Relaxed structures from a DFT study of a C dangling bond (backed by three Si) near the interface of SiO2 on the polar faces of 4H-SiC

They can include metastable forms and reference structures, such as a clean host or a free molecule. Learned potentials proposed many of the starting structures, and made any amorphous part.

A reaction's end (C91FH9O64Si120), relaxed in r2SCAN:
285
Lattice="11.0972 0 0 -0.4268 11.089 0 -0.8096 0.6209 25.9901" pbc="T T T"
C 4.047 4.631 0.507
C 3.153 7.623 0.622
C 4.935 1.622 0.65
C 1.882 2.377 0.748
C 0.952 5.294 0.718
C 6.139 6.871 0.678
C 8.272 9.035 0.705
C 2.324 10.548 0.737
C 10.844 0.116 0.764
C 7.947 1.049 0.752
C 9.999 3.049 0.783
C 7.019 3.888 0.789
C 9.167 6.071 0.808
C 0.176 8.29 0.803
C 5.279 9.83 0.853
Si 3.622 2.895 1.224
Si 2.738 5.846 1.162
Si 5.726 5.137 1.284
Si 7.833 7.325 1.339
Si 4.855 8.055 1.341
Si 1.889 8.815 1.34
Si 7.049 10.332 1.278
Si 1.458 0.655 1.363
Si 6.584 2.177 1.368
Si 0.595 3.572 1.375
Si 8.725 4.319 1.389
Si -0.239 6.584 1.427
Si 9.979 9.502 1.376
Si 3.999 11.069 1.413
Si 9.628 1.367 1.498
C 2.737 5.842 3.123
C 6.582 2.153 3.25
C 3.61 2.897 3.161
C 5.717 5.115 3.193
C 7.863 7.32 3.228
C 4.865 8.073 3.223
C 1.896 8.806 3.232
C 7.017 10.311 3.195
C 1.462 0.667 3.252
C 9.591 1.387 3.333
C 0.609 3.605 3.257
C 8.726 4.358 3.263
C -0.232 6.571 3.283
C 9.991 9.522 3.259
C 4.016 11.043 3.273
Si 5.298 3.391 3.845
Si 2.33 4.125 3.817
Si 4.436 6.338 3.825
Si 1.486 7.071 3.848
Si 6.582 8.568 3.838
Si 6.16 0.433 3.873
Si 3.167 1.187 3.87
Si 0.202 1.893 3.917
Si 8.29 2.635 3.894
Si 10.437 4.843 3.888
Si 7.427 5.596 3.852
Si 9.571 7.803 3.884
Si 3.592 9.306 3.874
Si 0.61 10.027 3.879
Si 8.717 10.75 3.9
C 5.304 3.383 5.748
C 2.335 4.126 5.733
C 7.434 5.597 5.747
C 4.445 6.343 5.731
C 1.485 7.074 5.747
C 6.582 8.565 5.739
C 6.162 0.418 5.763
C 3.173 1.177 5.77
C 0.194 1.897 5.794
C 8.29 2.633 5.774
C 10.436 4.849 5.769
C 9.576 7.807 5.769
C 3.599 9.304 5.766
C 0.614 10.031 5.776
C 8.715 10.755 5.781
Si 1.472 0.669 6.409
Si 9.572 1.396 6.389
Si 6.578 2.14 6.383
Si 3.604 2.896 6.392
Si 0.633 3.629 6.382
Si 8.721 4.363 6.375
Si 5.722 5.112 6.364
Si 2.754 5.845 6.384
Si -0.224 6.579 6.373
Si 7.857 7.327 6.366
Si 4.877 8.067 6.376
Si 1.898 8.798 6.393
Si 10.003 9.531 6.401
Si 7.008 10.277 6.401
Si 4.028 11.028 6.396
C 5.722 5.115 8.249
C 7.857 7.335 8.243
C 1.473 0.672 8.299
C 9.572 1.393 8.263
C 6.576 2.13 8.266
C 3.608 2.889 8.292
C 0.639 3.63 8.262
C 8.726 4.361 8.254
C 2.754 5.844 8.284
C -0.218 6.584 8.251
C 4.881 8.066 8.271
C 1.901 8.799 8.285
C 10.006 9.537 8.287
C 7.01 10.281 8.293
C 4.029 11.023 8.293
Si 6.988 3.861 8.845
Si 9.158 6.117 8.835
Si 7.87 0.92 8.922
Si 4.878 1.655 8.945
Si 1.905 2.404 8.931
Si 10.034 3.109 8.857
Si 4.029 4.612 8.924
Si 1.048 5.349 8.916
Si 6.16 6.834 8.896
Si 3.183 7.568 8.923
Si 0.193 8.303 8.909
Si 8.292 9.048 8.911
Si 5.304 9.786 8.928
Si 2.326 10.525 8.923
Si -0.669 11.268 8.916
C 10.048 3.098 10.72
C 6.983 3.851 10.697
C 9.159 6.122 10.685
C 7.876 0.925 10.833
C 1.904 2.412 10.838
C 4.035 4.612 10.832
C 1.048 5.346 10.828
C 6.164 6.833 10.794
C 3.19 7.571 10.83
C 0.191 8.298 10.801
C 8.294 9.047 10.807
C 5.307 9.787 10.834
C 2.324 10.526 10.812
C -0.671 11.277 10.809
C 4.878 1.653 10.875
Si 8.73 4.357 11.115
Si 1.47 0.677 11.421
Si 5.769 5.095 11.399
Si -0.26 6.564 11.41
Si 7.879 7.302 11.402
Si 1.894 8.802 11.432
Si 10.011 9.545 11.409
Si 9.585 1.429 11.463
Si 6.604 2.166 11.459
Si 3.598 2.903 11.508
Si 0.601 3.625 11.466
Si 2.762 5.847 11.465
Si 4.899 8.063 11.474
Si 7.018 10.281 11.45
Si 4.019 11.001 11.488
C 8.738 4.341 12.84
C 1.477 0.678 13.278
C 5.814 5.082 13.28
C -0.286 6.537 13.314
C 7.899 7.274 13.301
C 1.878 8.799 13.309
C 10.016 9.561 13.28
C 7.021 10.281 13.34
C 9.585 1.456 13.444
C 6.62 2.177 13.393
C 0.565 3.629 13.422
C 2.783 5.862 13.372
C 4.919 8.057 13.418
C 4.02 10.982 13.41
C 3.582 2.921 13.472
Si 7.635 5.44 13.814
Si 8.355 2.881 13.897
Si 10.195 4.795 13.868
Si 4.554 6.301 13.934
Si 1.42 7.075 13.913
Si 9.595 7.818 13.866
Si 0.617 10.048 13.903
Si 8.729 10.782 13.943
Si 6.169 0.428 13.973
Si 3.164 1.148 13.976
Si 0.229 1.877 14.004
Si 5.348 3.412 13.969
Si 6.662 8.53 13.98
Si 3.557 9.219 14.045
Si 2.249 4.197 14.054
C 8.718 4.41 15.165
H 1.261 7.148 15.361
O 9.538 7.953 15.498
O 6.06 0.426 15.59
O 2.964 1.023 15.61
O 5.517 3.619 15.601
O 4.798 6.165 15.564
O 6.989 8.573 15.616
O 0.67 10.215 15.551
O 8.735 10.529 15.577
O 0.445 1.667 15.665
O 2.003 4.482 15.672
O 3.334 8.948 15.665
Si 8.489 9.019 16.146
Si 1.538 0.546 16.242
H 8.697 4.452 16.251
Si 5.198 4.911 16.524
H 10.425 1.815 17.036
Si 6.233 0.758 17.146
Si 2.416 5.134 17.106
O 2.465 6.75 17.105
Si 3.092 8.249 17.124
O 7.462 1.794 17.297
O 3.896 4.564 17.417
O 6.296 5.279 17.646
O 4.896 1.462 17.746
O 8.762 8.979 17.715
O 4.556 8.194 17.8
O 1.233 11.499 17.844
O 10.047 1.592 17.899
O 6.091 10.422 17.884
O 2.102 9.102 18.081
O 1.515 4.584 18.331
Si 8.629 2.171 18.354
O 8.704 3.793 18.518
Si 5.595 9.08 18.643
O 8.961 6.495 18.698
Si 8.41 8.001 18.948
Si 1.496 10.322 18.959
Si 4.576 2.217 19.148
O 6.794 8.079 19.064
Si 5.887 5.038 19.238
O 3.015 2.604 19.283
O 5.526 3.476 19.41
Si 8.705 5.092 19.485
O 8.223 1.431 19.732
Si 1.901 3.706 19.653
H 4.818 5.919 19.685
O 0.091 10.005 19.681
O 4.886 9.549 20.013
O 7.224 5.272 20.137
O 0.541 3.003 20.181
O 2.534 10.666 20.178
O 4.993 1.162 20.291
O 9.063 8.589 20.29
O 9.806 4.875 20.639
Si 4.08 10.774 20.694
Si -0.983 9.683 20.848
O 2.454 4.652 20.873
Si 8.704 1.171 21.247
Si -0.498 3.61 21.282
O 9.28 10.985 21.325
H 5.333 8.091 21.423
O 9.545 2.481 21.708
O 1.043 6.686 21.743
H 6.189 6.849 21.655
O 5.386 7.287 21.953
O 7.36 0.968 22.13
O -0.23 9.001 22.111
Si 1.672 5.248 22.171
O 4.557 10.675 22.242
O 0.428 4.215 22.487
Si 0.171 7.589 22.768
Si 5.678 11.562 23.046
O 9.924 6.751 23.175
O 2.547 5.502 23.502
O 5.295 1.641 23.776
O 8.775 4.46 24.104
O 1.082 7.761 24.099
O 2.143 9.994 24.193
O 6.332 10.741 24.247
O 2.713 1.494 24.327
O 9.662 2.014 24.302
O 4.074 3.677 24.25
O 3.865 8.122 24.254
O 6.66 8.279 24.305
O -0.002 11.383 24.32
O 5.096 5.952 24.367
O 8.802 10.302 24.37
Si 9.558 5.864 24.469
Si 3.678 5.163 24.613
Si 4.125 2.169 24.741
Si 2.374 8.502 24.745
Si 5.291 7.514 24.767
Si 7.356 9.674 24.837
Si 1.502 11.288 24.866
Si 9.622 11.637 24.888
Si 8.746 3.125 25.052
O -0.134 5.62 25.287
O 8.54 6.779 25.349
O 7.384 2.177 25.356
F 4.23 10.561 25.421
H 0.994 3.008 25.641
H 6.238 4.489 25.685
H -0.655 8.868 25.698

A reaction's end (C91FH9O64Si120), relaxed in r2SCAN:
285
Lattice="11.0972 0 0 -0.4268 11.089 0 -0.8096 0.6209 25.9901" pbc="T T T"
C 4.039 4.637 0.501
C 3.151 7.633 0.616
C 4.925 1.626 0.656
C 1.871 2.385 0.746
C 0.938 5.302 0.718
C 6.123 6.877 0.698
C 8.254 9.04 0.696
C 2.318 10.556 0.731
C 10.828 0.126 0.763
C 7.933 1.054 0.759
C 9.984 3.058 0.788
C 7.007 3.897 0.79
C 9.154 6.082 0.812
C 0.165 8.299 0.798
C 5.264 9.841 0.847
Si 3.613 2.896 1.224
Si 2.727 5.854 1.156
Si 5.71 5.135 1.297
Si 1.88 8.828 1.336
Si 7.023 10.34 1.292
Si 1.45 0.661 1.359
Si 6.57 2.183 1.372
Si 0.584 3.579 1.376
Si 8.713 4.328 1.393
Si -0.249 6.594 1.429
Si 7.826 7.333 1.352
Si 4.842 8.082 1.36
Si 9.968 9.512 1.373
Si 3.996 11.073 1.426
Si 9.614 1.375 1.502
C 2.728 5.849 3.119
C 3.6 2.903 3.162
C 5.706 5.12 3.198
C 7.852 7.328 3.234
C 4.853 8.076 3.235
C 1.887 8.812 3.229
C 7.008 10.315 3.204
C 1.452 0.673 3.25
C 9.581 1.393 3.336
C 6.572 2.159 3.253
C 0.599 3.611 3.257
C 8.715 4.365 3.265
C -0.242 6.578 3.284
C 9.98 9.528 3.256
C 4.002 11.051 3.285
Si 2.321 4.131 3.818
Si 4.424 6.343 3.832
Si 1.477 7.078 3.848
Si 6.569 8.574 3.848
Si 6.148 0.439 3.879
Si 3.156 1.193 3.875
Si 0.193 1.899 3.918
Si 8.28 2.64 3.898
Si 5.287 3.394 3.85
Si 10.428 4.849 3.89
Si 7.418 5.601 3.858
Si 9.562 7.811 3.887
Si 3.581 9.313 3.881
Si 0.601 10.034 3.878
Si 8.708 10.756 3.904
C 2.327 4.132 5.734
C 7.426 5.602 5.75
C 4.436 6.347 5.735
C 1.478 7.079 5.747
C 6.574 8.57 5.745
C 6.155 0.423 5.767
C 3.164 1.183 5.774
C 0.186 1.902 5.795
C 8.282 2.638 5.777
C 5.295 3.387 5.751
C 10.428 4.855 5.77
C 9.569 7.813 5.771
C 3.59 9.309 5.771
C 0.606 10.036 5.775
C 8.709 10.76 5.784
Si 1.464 0.675 6.412
Si 9.565 1.401 6.393
Si 6.571 2.145 6.387
Si 3.596 2.902 6.396
Si 0.625 3.634 6.384
Si 8.714 4.368 6.379
Si 5.714 5.117 6.369
Si 2.746 5.849 6.387
Si -0.231 6.584 6.375
Si 7.85 7.333 6.37
Si 4.868 8.071 6.381
Si 1.891 8.803 6.396
Si 9.996 9.537 6.404
Si 7.001 10.283 6.406
Si 4.02 11.033 6.401
C 7.853 7.339 8.246
C 1.467 0.676 8.3
C 9.567 1.398 8.265
C 6.571 2.135 8.269
C 3.602 2.894 8.294
C 0.634 3.635 8.264
C 8.721 4.365 8.255
C 5.717 5.119 8.252
C 2.748 5.849 8.286
C -0.223 6.589 8.252
C 4.876 8.07 8.274
C 1.895 8.803 8.286
C 10.001 9.542 8.289
C 7.005 10.286 8.296
C 4.024 11.028 8.296
Si 6.984 3.866 8.848
Si 9.154 6.121 8.837
Si 7.865 0.925 8.926
Si 4.873 1.66 8.949
Si 1.9 2.408 8.934
Si 10.03 3.113 8.86
Si 4.024 4.616 8.928
Si 1.043 5.353 8.919
Si 6.155 6.838 8.899
Si 3.178 7.573 8.926
Si 0.188 8.307 8.912
Si 8.288 9.052 8.914
Si 5.299 9.791 8.932
Si 2.321 10.529 8.926
Si -0.674 11.273 8.919
C 10.046 3.101 10.722
C 6.98 3.856 10.698
C 9.157 6.126 10.686
C 7.873 0.929 10.836
C 1.902 2.416 10.84
C 4.033 4.616 10.835
C 1.047 5.349 10.83
C 6.161 6.836 10.796
C 3.188 7.574 10.832
C 0.188 8.302 10.802
C 8.291 9.051 10.809
C 5.305 9.79 10.835
C 2.321 10.53 10.813
C -0.673 11.281 10.811
C 4.875 1.657 10.876
Si 8.728 4.361 11.118
Si 1.468 0.681 11.423
Si 5.767 5.099 11.403
Si -0.261 6.567 11.412
Si 7.877 7.305 11.403
Si 1.892 8.805 11.434
Si 10.009 9.549 11.412
Si 9.583 1.432 11.467
Si 6.602 2.171 11.462
Si 3.597 2.907 11.512
Si 0.599 3.629 11.47
Si 2.76 5.851 11.469
Si 4.898 8.066 11.477
Si 7.016 10.285 11.455
Si 4.017 11.004 11.489
C 8.738 4.344 12.842
C 1.478 0.682 13.28
C 5.815 5.085 13.283
C -0.285 6.539 13.314
C 7.9 7.276 13.299
C 1.878 8.801 13.31
C 10.016 9.564 13.281
C 7.021 10.285 13.344
C 9.585 1.458 13.448
C 6.62 2.182 13.393
C 0.565 3.632 13.424
C 2.784 5.865 13.375
C 4.921 8.06 13.418
C 4.019 10.985 13.408
C 3.583 2.925 13.475
Si 7.636 5.444 13.816
Si 8.355 2.885 13.9
Si 10.194 4.799 13.87
Si 4.557 6.304 13.939
Si 1.42 7.078 13.917
Si 9.596 7.82 13.864
Si 0.618 10.05 13.903
Si 8.729 10.783 13.949
Si 6.167 0.434 13.972
Si 3.165 1.15 13.978
Si 0.23 1.879 14.007
Si 5.348 3.416 13.977
Si 6.665 8.531 13.983
Si 3.56 9.221 14.045
Si 2.25 4.2 14.057
C 8.717 4.414 15.167
H 1.26 7.151 15.364
O 9.545 7.952 15.494
O 0.674 10.217 15.55
O 6.041 0.451 15.584
O 2.969 1.026 15.611
O 5.517 3.625 15.609
O 4.809 6.17 15.568
O 6.999 8.564 15.615
O 8.736 10.526 15.582
O 0.449 1.668 15.666
O 2.01 4.483 15.674
O 3.348 8.948 15.664
Si 1.542 0.546 16.243
Si 8.496 9.014 16.153
H 8.697 4.455 16.252
Si 5.205 4.919 16.535
H 10.442 1.776 17.042
Si 6.267 0.73 17.145
Si 2.422 5.138 17.107
O 2.477 6.753 17.1
Si 3.113 8.249 17.126
O 7.475 1.793 17.282
O 3.901 4.574 17.424
O 6.303 5.286 17.656
O 8.797 8.954 17.716
O 4.936 1.378 17.817
O 4.574 8.199 17.803
O 6.195 10.374 17.799
O 1.233 11.497 17.842
O 10.052 1.535 17.896
O 2.113 9.102 18.067
Si 8.646 2.148 18.34
O 1.517 4.584 18.326
O 8.756 3.766 18.498
Si 5.648 9.078 18.616
O 8.993 6.464 18.686
Si 8.435 7.969 18.942
Si 1.512 10.317 18.95
O 6.821 8.05 19.043
Si 4.594 2.199 19.178
O 3.031 2.599 19.245
Si 5.922 5.03 19.255
O 5.54 3.468 19.395
Si 8.744 5.061 19.473
Si 1.916 3.689 19.633
O 8.223 1.413 19.721
H 4.87 5.916 19.742
O 0.114 9.984 19.678
O 4.976 9.662 19.941
O 7.272 5.219 20.131
O 0.565 2.967 20.162
O 2.555 10.679 20.151
O 9.098 8.546 20.284
O 4.96 1.205 20.392
O 9.843 4.839 20.63
Si 4.091 10.764 20.686
Si -0.956 9.647 20.837
O 2.464 4.626 20.865
Si 8.738 1.14 21.22
Si -0.47 3.569 21.267
O 9.295 10.947 21.303
F 3.319 8.22 21.636
O 9.575 2.44 21.694
O 0.988 6.615 21.735
O 7.409 0.945 22.138
O -0.208 8.981 22.113
Si 1.666 5.206 22.158
O 4.582 10.647 22.241
O 0.448 4.148 22.487
H 3.715 8.27 22.487
Si 0.178 7.56 22.761
Si 5.686 11.589 22.985
O 9.908 6.767 23.187
O 2.557 5.465 23.482
O 5.297 1.645 23.742
O 8.737 4.481 24.117
O 1.115 7.701 24.086
O 2.039 9.975 24.138
O 3.874 8.169 24.218
O 6.256 10.728 24.248
O 2.708 1.504 24.308
O 9.646 2.044 24.303
O 4.124 3.672 24.281
O 5.062 5.997 24.317
O 6.609 8.294 24.278
O 8.752 10.352 24.346
O -0.019 11.418 24.33
Si 9.528 5.881 24.472
Si 3.674 5.148 24.608
Si 4.132 2.145 24.744
Si 2.351 8.522 24.744
Si 5.275 7.521 24.826
Si 7.343 9.676 24.832
H 4.883 10.53 24.894
Si 1.496 11.297 24.855
Si 9.605 11.669 24.887
Si 8.723 3.143 25.057
O -0.167 5.627 25.293
O 7.37 2.175 25.358
O 8.51 6.805 25.351
O 4.078 10.614 25.448
H 0.983 3.015 25.639
H 6.223 4.494 25.686
H -0.664 8.875 25.692

A reaction's end (C91FH9O64Si120), relaxed in r2SCAN:
285
Lattice="11.0972 0 0 -0.4268 11.089 0 -0.8096 0.6209 25.9901" pbc="T T T"
C 4.051 4.636 0.503
C 4.935 1.624 0.65
C 3.15 7.626 0.612
C 1.88 2.38 0.745
C 0.948 5.297 0.717
C 6.142 6.868 0.7
C 8.269 9.029 0.699
C 2.322 10.552 0.733
C 10.841 0.117 0.761
C 7.944 1.05 0.751
C 9.996 3.05 0.782
C 7.017 3.891 0.788
C 9.164 6.072 0.816
C 0.175 8.29 0.8
C 5.276 9.834 0.85
Si 3.621 2.897 1.221
Si 2.736 5.85 1.154
Si 5.723 5.132 1.294
Si 4.847 8.06 1.341
Si 1.888 8.818 1.334
Si 7.047 10.332 1.272
Si 1.455 0.658 1.36
Si 6.582 2.178 1.368
Si 0.593 3.575 1.373
Si 8.723 4.32 1.392
Si -0.24 6.587 1.429
Si 7.838 7.326 1.353
Si 9.977 9.502 1.372
Si 3.996 11.073 1.413
Si 9.626 1.368 1.496
C 2.736 5.845 3.119
C 1.46 0.669 3.25
C 3.609 2.9 3.159
C 5.715 5.115 3.197
C 7.862 7.322 3.236
C 4.863 8.076 3.222
C 1.894 8.808 3.228
C 7.016 10.312 3.192
C 9.59 1.389 3.332
C 6.581 2.155 3.25
C 0.608 3.607 3.256
C 8.724 4.359 3.265
C -0.233 6.573 3.285
C 9.989 9.523 3.256
C 4.014 11.046 3.273
Si 5.296 3.391 3.847
Si 2.329 4.127 3.815
Si 4.433 6.34 3.825
Si 1.485 7.074 3.847
Si 6.579 8.571 3.839
Si 6.159 0.435 3.872
Si 3.166 1.189 3.869
Si 0.201 1.895 3.916
Si 8.288 2.635 3.895
Si 10.436 4.845 3.889
Si 7.426 5.597 3.856
Si 9.571 7.806 3.887
Si 3.59 9.309 3.873
Si 0.609 10.029 3.877
Si 8.716 10.752 3.898
C 5.303 3.384 5.749
C 2.334 4.128 5.732
C 7.434 5.598 5.749
C 4.444 6.345 5.73
C 1.485 7.076 5.746
C 6.58 8.567 5.739
C 6.162 0.419 5.762
C 3.172 1.179 5.769
C 0.193 1.898 5.793
C 8.29 2.634 5.775
C 10.436 4.851 5.769
C 9.577 7.809 5.771
C 3.598 9.306 5.766
C 0.614 10.033 5.774
C 8.715 10.756 5.78
Si 1.472 0.671 6.409
Si 9.572 1.397 6.389
Si 6.578 2.141 6.383
Si 3.603 2.898 6.392
Si 0.632 3.63 6.382
Si 8.721 4.364 6.376
Si 5.721 5.114 6.365
Si 2.753 5.846 6.383
Si -0.224 6.58 6.373
Si 7.857 7.33 6.367
Si 4.876 8.069 6.376
Si 1.898 8.8 6.393
Si 10.003 9.534 6.401
Si 7.008 10.279 6.401
Si 4.027 11.03 6.396
C 5.722 5.116 8.25
C 7.858 7.336 8.243
C 1.473 0.674 8.298
C 9.573 1.395 8.263
C 6.577 2.131 8.266
C 3.608 2.891 8.292
C 0.64 3.632 8.262
C 8.727 4.362 8.254
C 2.754 5.846 8.284
C -0.217 6.586 8.251
C 4.882 8.068 8.271
C 1.902 8.8 8.284
C 10.007 9.539 8.287
C 7.01 10.283 8.293
C 4.029 11.025 8.293
Si 6.989 3.863 8.845
Si 9.159 6.118 8.835
Si 7.871 0.922 8.922
Si 4.878 1.657 8.945
Si 1.905 2.405 8.931
Si 10.035 3.11 8.857
Si 4.029 4.613 8.925
Si 1.049 5.35 8.917
Si 6.16 6.835 8.896
Si 3.184 7.57 8.923
Si 0.194 8.305 8.909
Si 8.293 9.05 8.911
Si 5.305 9.788 8.928
Si 2.327 10.526 8.923
Si -0.668 11.27 8.916
C 10.05 3.099 10.72
C 6.984 3.853 10.697
C 9.161 6.124 10.685
C 7.877 0.926 10.834
C 1.906 2.413 10.838
C 4.037 4.614 10.833
C 1.051 5.347 10.828
C 6.165 6.834 10.794
C 3.192 7.572 10.831
C 0.192 8.299 10.801
C 8.295 9.049 10.807
C 5.309 9.788 10.834
C 2.325 10.527 10.811
C -0.669 11.278 10.809
C 4.879 1.655 10.875
Si 8.731 4.359 11.115
Si 1.472 0.678 11.421
Si 5.77 5.097 11.401
Si -0.258 6.565 11.41
Si 7.881 7.303 11.401
Si 1.896 8.803 11.432
Si 10.013 9.547 11.409
Si 9.586 1.43 11.464
Si 6.605 2.168 11.46
Si 3.6 2.905 11.509
Si 0.603 3.626 11.467
Si 2.764 5.848 11.466
Si 4.901 8.064 11.475
Si 7.02 10.283 11.451
Si 4.021 11.001 11.487
C 8.741 4.342 12.84
C 1.48 0.679 13.278
C 5.817 5.083 13.282
C -0.283 6.537 13.314
C 7.902 7.274 13.299
C 1.881 8.799 13.309
C 10.018 9.562 13.28
C 7.023 10.283 13.341
C 9.587 1.457 13.446
C 6.622 2.18 13.392
C 0.568 3.63 13.423
C 2.786 5.863 13.373
C 4.922 8.058 13.419
C 4.021 10.983 13.408
C 3.585 2.923 13.473
Si 7.638 5.442 13.814
Si 8.357 2.883 13.898
Si 10.197 4.797 13.868
Si 4.557 6.302 13.937
Si 1.423 7.075 13.914
Si 9.598 7.819 13.863
Si 0.62 10.048 13.902
Si 8.731 10.782 13.945
Si 6.17 0.432 13.971
Si 3.167 1.149 13.975
Si 0.232 1.877 14.005
Si 5.35 3.414 13.973
Si 6.665 8.53 13.981
Si 3.561 9.22 14.045
Si 2.251 4.198 14.054
C 8.72 4.412 15.165
H 1.265 7.148 15.362
O 9.544 7.951 15.495
O 6.048 0.441 15.586
O 2.97 1.025 15.609
O 5.516 3.622 15.606
O 4.802 6.167 15.568
O 6.995 8.568 15.615
O 0.676 10.215 15.55
O 8.737 10.526 15.579
O 0.45 1.666 15.665
O 2.007 4.482 15.672
O 3.342 8.949 15.667
Si 8.495 9.015 16.149
Si 1.544 0.545 16.24
H 8.699 4.454 16.251
Si 5.2 4.914 16.532
H 10.432 1.782 17.042
Si 6.249 0.75 17.143
Si 2.417 5.132 17.108
O 2.471 6.75 17.112
Si 3.098 8.25 17.125
O 7.468 1.798 17.285
O 3.897 4.569 17.424
O 6.298 5.281 17.654
O 8.78 8.963 17.714
O 4.914 1.422 17.782
O 4.555 8.2 17.817
O 6.144 10.402 17.837
O 1.242 11.495 17.841
O 10.046 1.544 17.898
O 2.1 9.09 18.086
Si 8.639 2.154 18.347
O 1.513 4.583 18.331
O 8.745 3.774 18.501
Si 5.628 9.085 18.627
O 8.981 6.475 18.69
Si 8.423 7.979 18.943
O 6.807 8.06 19.045
Si 1.502 10.321 18.958
Si 4.58 2.207 19.166
O 3.017 2.601 19.265
Si 5.916 5.029 19.251
O 5.524 3.473 19.405
Si 8.735 5.069 19.476
Si 1.899 3.692 19.647
O 8.212 1.42 19.724
H 4.863 5.918 19.728
O 0.098 10.005 19.679
O 4.942 9.607 19.982
O 7.261 5.229 20.131
O 0.547 2.972 20.172
O 2.549 10.659 20.167
O 4.97 1.183 20.344
O 9.079 8.567 20.282
O 9.834 4.85 20.632
H 3.053 7.474 20.623
Si 4.088 10.77 20.703
Si -0.978 9.67 20.84
O 2.444 4.641 20.871
Si 8.697 1.151 21.237
Si -0.49 3.576 21.277
H 4.338 7.951 21.282
O 9.272 10.965 21.312
O 3.443 7.659 21.482
O 9.543 2.456 21.698
O 0.964 6.621 21.734
O 7.36 0.949 22.128
O -0.219 8.994 22.102
Si 1.654 5.219 22.175
O 4.565 10.649 22.249
O 0.433 4.158 22.492
Si 0.163 7.578 22.762
Si 5.675 11.551 23.044
O 9.902 6.776 23.193
O 2.518 5.462 23.516
O 5.288 1.631 23.766
O 8.764 4.466 24.108
O 1.105 7.749 24.073
O 2.132 10.006 24.186
O 2.709 1.515 24.33
O 9.645 2.014 24.3
O 4.125 3.69 24.262
O 5.073 5.996 24.315
O 3.893 8.168 24.281
O 6.633 8.28 24.275
O 6.332 10.748 24.26
O -0.006 11.399 24.317
O 8.802 10.297 24.368
Si 9.537 5.875 24.473
Si 3.678 5.168 24.605
Si 4.132 2.174 24.738
Si 2.378 8.514 24.725
Si 5.287 7.526 24.819
Si 7.353 9.667 24.828
Si 1.499 11.303 24.861
Si 9.616 11.639 24.884
Si 8.736 3.129 25.05
O -0.152 5.634 25.288
O 7.37 2.187 25.357
O 8.512 6.783 25.356
F 4.219 10.584 25.421
H 0.991 3.012 25.639
H 6.232 4.493 25.684
H -0.658 8.866 25.694
